Relaxed structures: Al0.1875Ga0.8125N/Al0.0625Ga0.9375N on Al0.1875Ga0.8125N(0001)

Each layer is strained to the substrate's lattice, and an alloy is one quasirandom cell.

Bulk Al0.0625Ga0.9375N, strained in its (0001) plane (Al0.0625Ga0.9375N), relaxed in r2SCAN+rVV10:
{"group": "P3m1", "cell": {"a": 6.334, "c": 10.354}, "sites": [["Al", "1a", 0, 0, 0.1243], ["Ga", "1a", 0, 0, 0.6248], ["Ga", "1c", "2/3", "1/3", 0.3748], ["Ga", "1c", "2/3", "1/3", 0.8747], ["Ga", "3d", 0.0002, 0.5001, 0.1247], ["Ga", "3d", 0.0004, 0.5002, 0.6247], ["Ga", "3d", 0.166, 0.332, 0.3738], ["Ga", "3d", 0.1664, 0.3328, 0.8758], ["N", "1a", 0, 0, 0.3073], ["N", "1a", 0, 0, 0.8127], ["N", "1c", "2/3", "1/3", 0.0626], ["N", "1c", "2/3", "1/3", 0.5631], ["N", "3d", 0.0006, 0.5003, 0.8133], ["N", "3d", 0.163, 0.326, 0.0646], ["N", "3d", 0.1664, 0.3329, 0.5622], ["N", "3d", 0.5, 0, 0.3128]]}

A superlattice of the two layers (8 Al, 40 Ga and 48 N atoms), relaxed in r2SCAN:
96
Lattice="6.334 0 0 -3.167 5.4854 0 0 0 30.9709" pbc="T T T"
N 1.583 0.955 0.678
N 4.751 0.955 0.678
N 0 3.615 0.657
N 3.167 3.615 0.654
Al 0 1.825 1.27
Al 3.167 1.829 1.274
Ga -1.586 4.57 1.279
Ga 1.586 4.57 1.279
N 0 1.828 3.158
N 3.167 1.869 3.175
N -1.618 4.55 3.233
N 1.618 4.55 3.233
Ga 1.584 0.92 3.827
Ga 4.75 0.92 3.827
Ga 0 3.65 3.84
Al 3.167 3.649 3.832
N 3.167 3.653 5.731
N 1.583 0.916 5.78
N 4.751 0.916 5.78
N 0 3.653 5.791
Ga 0 1.825 6.43
Ga 3.167 1.833 6.417
Ga -1.591 4.569 6.416
Ga 1.591 4.569 6.416
N 0 1.826 8.381
N 3.167 1.829 8.37
N -1.586 4.573 8.376
N 1.586 4.573 8.376
Ga 1.586 0.916 9.027
Ga 4.748 0.916 9.027
Ga 0 3.658 9.018
Ga 3.167 3.655 9.022
N 1.587 0.953 10.993
N 4.747 0.953 10.993
N 0 3.62 10.973
N 3.167 3.616 10.973
Al 0 1.826 11.575
Al 3.167 1.828 11.592
Ga -1.584 4.571 11.598
Ga 1.584 4.571 11.598
N 0 1.828 13.462
N 3.167 1.868 13.492
N -1.617 4.552 13.552
N 1.617 4.552 13.552
Ga 1.581 0.923 14.145
Ga 4.753 0.923 14.145
Al 3.167 3.649 14.142
Ga 0 3.646 14.157
N 3.167 3.652 16.033
N 1.548 0.937 16.102
N 4.786 0.937 16.102
N 0 3.613 16.109
Al 0 1.827 16.724
Ga 3.167 1.833 16.717
Ga -1.59 4.568 16.712
Ga 1.59 4.568 16.712
N 0 1.827 18.618
N 3.167 1.831 18.669
N -1.586 4.57 18.666
N 1.586 4.57 18.666
Ga 1.578 0.917 19.3
Ga 4.756 0.917 19.3
Ga 0 3.651 19.298
Ga 3.167 3.657 19.315
N 1.582 0.915 21.256
N 4.752 0.915 21.256
N 0 3.656 21.255
N 3.167 3.658 21.269
Ga 0 1.829 21.903
Ga 3.167 1.827 21.905
Ga -1.581 4.573 21.905
Ga 1.581 4.573 21.905
N 0 1.83 23.854
N 3.167 1.827 23.863
N -1.581 4.573 23.863
N 1.581 4.573 23.863
Ga 1.58 0.917 24.509
Ga 4.754 0.917 24.509
Ga 0 3.655 24.511
Ga 3.167 3.658 24.501
N 1.548 0.936 26.468
N 4.786 0.936 26.468
N 0 3.617 26.472
N 3.167 3.658 26.452
Al 0 1.828 27.087
Ga 3.167 1.826 27.088
Ga -1.582 4.575 27.092
Ga 1.582 4.575 27.092
N 0 1.827 28.985
N 3.167 1.825 29.038
N -1.583 4.575 29.047
N 1.583 4.575 29.047
Ga 1.578 0.922 29.682
Ga 4.756 0.922 29.682
Ga 0 3.648 29.674
Ga 3.167 3.654 29.679

A superlattice of the two layers (5 Al, 43 Ga and 48 N atoms), relaxed in r2SCAN:
96
Lattice="6.334 0 0 -3.167 5.4854 0 0 0 30.9709" pbc="T T T"
N 0 1.829 0.641
N 3.167 1.869 0.656
N -1.618 4.551 0.657
N 1.618 4.551 0.657
Ga 1.585 0.913 1.277
Ga 4.749 0.913 1.277
Ga 0 3.659 1.279
Al 3.167 3.657 1.271
N 1.584 0.914 3.223
N 4.75 0.914 3.223
N 0 3.658 3.227
N 3.167 3.658 3.167
Ga 0 1.828 3.862
Ga 3.167 1.836 3.85
Ga -1.59 4.569 3.856
Ga 1.591 4.569 3.856
N 0 1.827 5.808
N 3.167 1.83 5.797
N -1.586 4.573 5.807
N 1.586 4.573 5.807
Ga 0 3.657 6.444
Ga 3.167 3.655 6.446
Ga 1.586 0.918 6.452
Ga 4.748 0.918 6.452
N 1.586 0.954 8.412
N 4.748 0.954 8.412
N 0 3.619 8.393
N 3.167 3.616 8.388
Al 0 1.826 8.994
Al 3.167 1.83 9.006
Ga -1.586 4.57 9.012
Ga 1.586 4.57 9.012
N 0 1.828 10.879
N 3.167 1.87 10.899
N -1.619 4.551 10.957
N 1.619 4.551 10.957
Ga 1.584 0.921 11.548
Ga 4.75 0.921 11.548
Ga 0 3.65 11.557
Al 3.167 3.649 11.553
N 3.167 3.652 13.445
N 1.584 0.916 13.495
N 4.75 0.916 13.495
N 0 3.654 13.501
Ga 0 1.827 14.138
Ga 3.167 1.835 14.13
Ga -1.591 4.567 14.125
Ga 1.591 4.567 14.125
N 0 1.827 16.085
N 3.167 1.831 16.08
N -1.586 4.57 16.076
N 1.586 4.57 16.076
Ga 1.584 0.913 16.721
Ga 4.75 0.913 16.721
Ga 0 3.658 16.719
Ga 3.167 3.657 16.726
N 1.585 0.913 18.671
N 4.749 0.913 18.671
N 0 3.658 18.67
N 3.167 3.657 18.678
Ga 0 1.828 19.311
Ga 3.167 1.826 19.318
Ga -1.582 4.572 19.318
Ga 1.582 4.572 19.318
N 0 1.829 21.26
N 3.167 1.825 21.271
N -1.581 4.573 21.271
N 1.581 4.573 21.271
Ga 1.58 0.916 21.917
Ga 4.754 0.916 21.917
Ga 0 3.653 21.917
Ga 3.167 3.657 21.906
N 1.548 0.935 23.873
N 4.786 0.935 23.873
N 0 3.616 23.873
N 3.167 3.657 23.852
Al 0 1.829 24.49
Ga 3.167 1.827 24.493
Ga -1.582 4.572 24.493
Ga 1.582 4.572 24.493
N 0 1.828 26.386
N 3.167 1.828 26.441
N -1.583 4.572 26.441
N 1.583 4.572 26.441
Ga 1.578 0.918 27.074
Ga 4.756 0.918 27.074
Ga 0 3.65 27.073
Ga 3.167 3.657 27.078
N 1.583 0.914 29.027
N 4.751 0.914 29.027
N 0 3.657 29.027
N 3.167 3.657 29.024
Ga 0 1.829 29.669
Ga 3.167 1.831 29.671
Ga -1.586 4.57 29.671
Ga 1.586 4.57 29.671
